Relaxed point defects in CuAsSe (Pbcn)

Each is one defect in a periodic cell, named by the atoms that it adds and removes. Nearby atoms may have rearranged, and its site needn't be the most stable one. Unless it was free, the lattice is the bulk crystal's, which may come from another functional.

One Cu vacancy (As48Cu47Se48), relaxed in r2SCAN:
143
Lattice="0 13.5713 0 -11.7849 -6.7857 0 -23.5698 -13.5713 19.2654" pbc="T T T"
Se -9.831 -5.492 0.336
As -11.596 -2.175 0.31
Se -7.866 -2.116 0.31
As -6.091 1.209 0.333
Se -9.823 1.276 0.303
As -11.589 4.607 0.336
Se -7.857 4.677 0.304
As -6.091 7.998 0.339
Cu -2.001 0.973 0.56
Cu -3.891 4.363 0.557
Cu -2.003 7.756 0.56
Cu -3.893 11.151 0.553
Cu -7.935 -2.172 2.713
Cu -9.811 1.246 2.707
Cu -7.87 4.678 2.706
Cu -9.82 -5.425 2.75
As -11.959 -2.38 2.799
As -5.714 1.016 2.826
As -11.969 4.423 2.828
As -5.716 7.811 2.835
Se -3.937 4.372 2.949
Se -3.944 11.16 2.944
Se -13.731 -5.806 2.951
Se -13.744 0.988 2.951
Se -7.851 0.115 3.506
As -6.072 3.393 3.55
Se -9.822 3.519 3.492
Se -7.869 6.941 3.512
As -6.079 -3.389 3.557
Se -9.888 -3.198 3.622
As -11.621 -0.015 3.552
As -11.595 6.792 3.566
Cu -15.691 -6.94 3.747
Cu -13.763 -3.545 3.746
Cu -15.698 -0.155 3.749
Cu -13.769 3.246 3.752
Cu -7.869 -0.246 5.913
Cu -9.78 3.215 5.887
Cu -7.94 6.665 5.929
As -11.939 -6.809 6.113
Se -15.714 -6.662 6.139
As -17.493 -3.411 6.087
Se -13.681 -3.274 6.138
As -11.94 -0.075 6.096
Se -15.718 0.106 6.144
As -17.504 3.407 6.105
Se -13.733 3.485 6.148
Se -19.659 -9.296 6.634
Se -9.889 7.845 6.64
Se -19.622 -2.403 6.679
Se -9.817 0.953 6.672
As -17.874 -5.792 6.805
As -11.475 -2.457 6.766
As -17.865 1.018 6.806
As -11.586 4.382 6.809
Cu -15.675 -8.922 6.945
Cu -13.754 -5.538 6.942
Cu -15.671 -2.161 6.937
Cu -13.739 1.211 6.936
Cu -19.672 -9.228 9.011
Cu -21.565 0.95 9.008
Cu -21.56 -5.842 9.064
Cu -19.677 -2.434 9.07
As -11.962 -2.199 9.239
Se -15.71 -8.916 9.338
As -17.483 -5.596 9.295
Se -13.737 -5.524 9.337
Se -15.703 -2.137 9.335
As -17.484 1.199 9.295
Se -13.741 1.258 9.336
As -11.968 4.581 9.296
As -23.358 -11.389 9.935
Se -21.596 -8.08 9.911
As -17.88 -8.011 9.939
Se -19.639 -4.672 9.918
Se -21.602 -1.272 9.917
As -17.865 -1.216 9.946
Se -19.643 2.109 9.912
As -23.365 -4.617 9.95
Cu -13.776 -7.765 10.176
Cu -15.673 -4.377 10.178
Cu -13.763 -0.993 10.16
Cu -15.671 2.413 10.176
Cu -21.594 -8.046 12.304
Cu -19.649 -4.651 12.314
Cu -21.595 -1.257 12.31
Cu -19.65 2.133 12.304
As -23.752 -11.191 12.431
As -17.491 -7.808 12.436
As -23.751 -4.413 12.441
As -17.488 -1.019 12.44
Se -25.519 -14.552 12.572
Se -25.518 -7.767 12.56
Se -15.721 -4.376 12.573
Se -15.722 2.414 12.572
Se -21.607 -10.307 13.124
Se -19.635 -6.915 13.12
Se -21.608 -3.519 13.127
Se -19.634 -0.129 13.124
As -17.854 -10.173 13.172
As -23.39 -6.781 13.168
As -17.851 -3.386 13.173
As -23.391 0.013 13.169
Cu -27.479 -13.421 13.373
Cu -25.551 -10.023 13.371
Cu -27.472 -6.632 13.366
Cu -25.549 -3.239 13.374
Cu -21.584 -10.017 15.516
Cu -19.659 -6.618 15.513
Cu -21.585 -3.223 15.522
Cu -19.664 0.162 15.518
As -23.746 -13.555 15.715
As -29.285 -10.164 15.72
As -23.743 -6.772 15.714
As -29.289 -3.379 15.721
Se -27.505 -13.696 15.77
Se -25.53 -10.302 15.766
Se -27.506 -6.905 15.762
Se -25.528 -3.516 15.77
Se -31.418 -17.939 16.329
Se -31.415 -11.149 16.325
Se -21.613 -7.757 16.314
Se -21.618 -0.967 16.334
As -23.383 -11.191 16.447
As -29.653 -14.583 16.452
As -29.649 -7.795 16.45
As -23.381 -4.404 16.451
Cu -27.488 -11.432 16.578
Cu -25.545 -8.034 16.565
Cu -27.49 -4.644 16.579
Cu -25.542 -1.251 16.578
Cu -31.474 -17.927 18.726
Cu -33.35 -14.531 18.709
Cu -31.468 -11.135 18.722
Cu -33.354 -7.724 18.734
As -29.276 -14.776 18.947
As -23.767 -11.373 18.941
As -29.268 -7.983 18.947
As -23.765 -4.593 18.946
Se -27.502 -11.448 18.974
Se -25.54 -8.049 18.959
Se -27.503 -4.661 18.974
Se -25.532 -1.266 18.973
